Relaxed surfaces of KTaO2 (P63/mmc)

Miller indices refer to the conventional cell with roughly a = 3.0 Å, c = 13.2 Å. A slab's termination, or an adsorbate's site, needn't be the most stable one. Unless it was free, the lattice is the bulk crystal's, which may come from another functional.

A (0001) slab (4 K, 8 O and 4 Ta atoms), relaxed in r2SCAN:
16
Lattice="2.9921 0 0 0 5.1825 0 0 0 28.4879" pbc="T T F"
K 0 0.019 7.892
O 0 1.72 9.784
O 1.496 4.327 9.76
Ta 1.496 0.874 11.023
Ta 0 3.451 11.005
O 0 1.733 12.306
O 1.496 4.315 12.295
K 0 5.179 14.238
K 1.496 2.595 14.25
O 1.496 0.859 16.181
O 0 3.459 16.193
Ta 0 1.717 17.465
Ta 1.496 4.323 17.483
O 1.496 0.871 18.704
O 0 3.447 18.728
K 1.496 2.572 20.596

A (10-11) slab (20 K, 40 O and 20 Ta atoms), relaxed in r2SCAN with the first 26 atoms held:
80
Lattice="5.9842 0 0 1.4961 13.185 0 0 0 28.2636" pbc="T T F"
O 2.992 3.755 12.056
O 5.984 3.755 12.056
Ta 1.496 2.32 12.65
Ta 4.488 2.32 12.65
K 1.496 12.167 12.861
K 4.488 12.167 12.861
Ta 2.992 8.828 13.073
Ta 5.984 8.828 13.073
O 1.496 7.393 13.666
O 4.488 7.393 13.666
O 1.496 0.716 14.09
O 4.488 0.716 14.09
K 2.992 5.319 14.132
K 5.984 5.319 14.132
O 1.496 9.923 14.174
O 4.488 9.923 14.174
O 1.496 3.246 14.597
O 4.488 3.246 14.597
Ta 2.992 1.811 15.19
Ta 5.984 1.811 15.19
K 2.992 11.657 15.402
K 5.984 11.657 15.402
Ta 1.496 8.319 15.614
Ta 4.488 8.319 15.614
O 2.992 6.884 16.207
O 5.984 6.884 16.207
K 5.984 1.396 7.016
Ta 2.997 9.61 8.137
Ta 5.979 9.611 8.134
K 2.992 5.931 8.177
K 5.985 6.057 8.427
O 1.503 8.234 8.639
O 4.481 8.231 8.642
O 1.496 10.777 9.013
O 4.488 10.771 9.011
O 1.467 1.825 9.111
O 4.517 1.825 9.111
O 1.503 4.258 9.587
O 4.482 4.258 9.587
K 3.004 12.708 9.969
K 5.972 12.708 9.968
Ta 2.992 2.851 10.116
Ta 5.984 2.863 10.145
Ta 1.497 9.273 10.577
Ta 4.487 9.27 10.584
O 2.992 7.908 11.174
O 5.984 7.902 11.169
O 2.992 1.253 11.528
O 5.984 1.254 11.541
K 1.505 5.866 11.462
K 4.479 5.865 11.462
O 2.993 10.409 11.606
O 5.984 10.407 11.605
O 2.993 0.232 16.658
O 5.984 0.23 16.657
O 2.992 9.385 16.723
O 5.984 9.385 16.736
K 1.487 4.772 16.801
K 4.497 4.773 16.801
O 2.992 2.736 17.095
O 5.984 2.731 17.089
Ta 1.495 1.366 17.687
Ta 4.489 1.369 17.679
Ta 2.992 7.776 18.119
Ta 5.984 7.788 18.148
K 1.484 11.115 18.295
K 4.501 11.116 18.295
O 1.489 6.381 18.676
O 4.494 6.381 18.676
O 1.525 8.814 19.153
O 4.459 8.814 19.153
O 2.992 13.046 19.251
O 5.984 13.053 19.253
O 1.489 2.404 19.624
O 4.496 2.408 19.621
K 2.991 4.582 19.836
Ta 2.998 1.028 20.13
Ta 5.979 1.028 20.127
K 5.984 4.708 20.086
K 2.992 9.243 21.248

A (10-12) slab (10 K, 20 O and 10 Ta atoms), relaxed in r2SCAN:
40
Lattice="2.9921 0 0 0 13.928 0 0 0 26.9427" pbc="T T F"
O 1.496 1.635 7.88
K 0 5.905 7.929
K 1.496 13.178 7.855
Ta 0 9.476 8.474
O 1.496 8.014 8.663
O 1.496 3.933 8.779
Ta 0 2.447 8.998
O 1.496 10.423 9.611
O 0 0.591 10.054
Ta 1.496 8.611 10.804
K 0 12.101 10.873
K 1.496 5.103 10.969
O 0 2.918 11.08
O 0 7.153 11.122
Ta 1.496 1.411 11.372
O 0 9.522 12.026
O 1.496 13.496 12.488
Ta 0 7.702 13.188
O 1.496 1.94 13.452
K 0 4.071 13.471
O 1.496 6.203 13.491
K 1.496 11.035 13.471
Ta 0 0.44 13.755
O 1.496 8.575 14.454
O 0 12.549 14.917
Ta 1.496 6.732 15.571
O 0 0.99 15.821
O 0 5.225 15.863
K 1.496 3.04 15.973
K 0 9.97 16.07
Ta 1.496 13.46 16.139
O 0 7.552 16.888
O 1.496 11.648 17.332
Ta 0 5.696 17.945
O 1.496 4.209 18.164
O 1.496 0.129 18.28
Ta 0 12.595 18.469
K 0 2.238 19.014
O 1.496 6.508 19.063
K 1.496 8.893 19.088

A (10-10) slab (8 K, 16 O and 8 Ta atoms), relaxed in r2SCAN:
32
Lattice="2.9921 0 0 0 12.9279 0 0 0 26.7887" pbc="T T F"
Ta 1.496 9.696 8.091
O 0 8.393 8.786
O 0 10.998 8.786
K 1.496 0.326 8.894
K 1.496 6.138 8.894
O 0 1.957 10.343
O 0 4.507 10.343
Ta 0 9.696 10.555
Ta 1.496 3.232 11.135
O 1.496 8.436 11.365
O 1.496 10.956 11.365
K 0 0.005 11.994
K 0 6.459 11.994
O 1.496 1.968 12.85
O 1.496 4.495 12.85
Ta 1.496 9.696 13.096
Ta 0 3.232 13.693
O 0 8.432 13.939
O 0 10.959 13.939
K 1.496 6.469 14.794
K 1.496 12.923 14.794
O 0 1.972 15.424
O 0 4.492 15.424
Ta 0 9.696 15.654
Ta 1.496 3.232 16.234
O 1.496 8.42 16.446
O 1.496 10.971 16.446
K 0 6.79 17.895
K 0 12.602 17.895
O 1.496 1.929 18.003
O 1.496 4.535 18.003
Ta 0 3.232 18.698

A (10-11) slab (10 K, 20 O and 10 Ta atoms), relaxed in r2SCAN with the first 13 atoms held:
40
Lattice="2.9921 0 0 1.4961 13.185 0 0 0 28.0518" pbc="T T F"
O 2.992 3.755 12.056
Ta 1.496 2.32 12.65
K 1.496 12.167 12.861
Ta 2.992 8.828 13.073
O 1.496 7.393 13.666
O 1.496 0.716 14.09
K 2.992 5.319 14.132
O 1.496 9.923 14.174
O 1.496 3.246 14.597
Ta 2.992 1.811 15.19
K 2.992 11.657 15.402
Ta 1.496 8.319 15.614
O 2.992 6.884 16.207
K 2.992 1.315 7
Ta 2.992 9.722 8.148
K 2.992 6.05 8.309
O 1.496 8.327 8.576
O 1.496 1.828 9.052
O 1.496 10.828 9.082
O 1.496 4.277 9.596
K 2.992 12.723 10.043
Ta 2.992 2.874 10.142
Ta 1.496 9.288 10.584
O 2.992 7.912 11.149
O 2.992 1.258 11.527
K 1.496 5.878 11.476
O 2.992 10.413 11.62
O 2.992 0.248 16.69
O 2.992 9.387 16.715
K 1.496 4.792 16.812
O 2.992 2.749 17.069
Ta 1.496 1.405 17.687
Ta 2.992 7.796 18.15
K 1.496 11.14 18.474
O 1.496 6.389 18.687
O 1.496 8.808 19.062
O 2.992 13.154 19.324
O 1.496 2.526 19.589
K 2.992 4.76 20.019
Ta 2.992 1.168 20.144
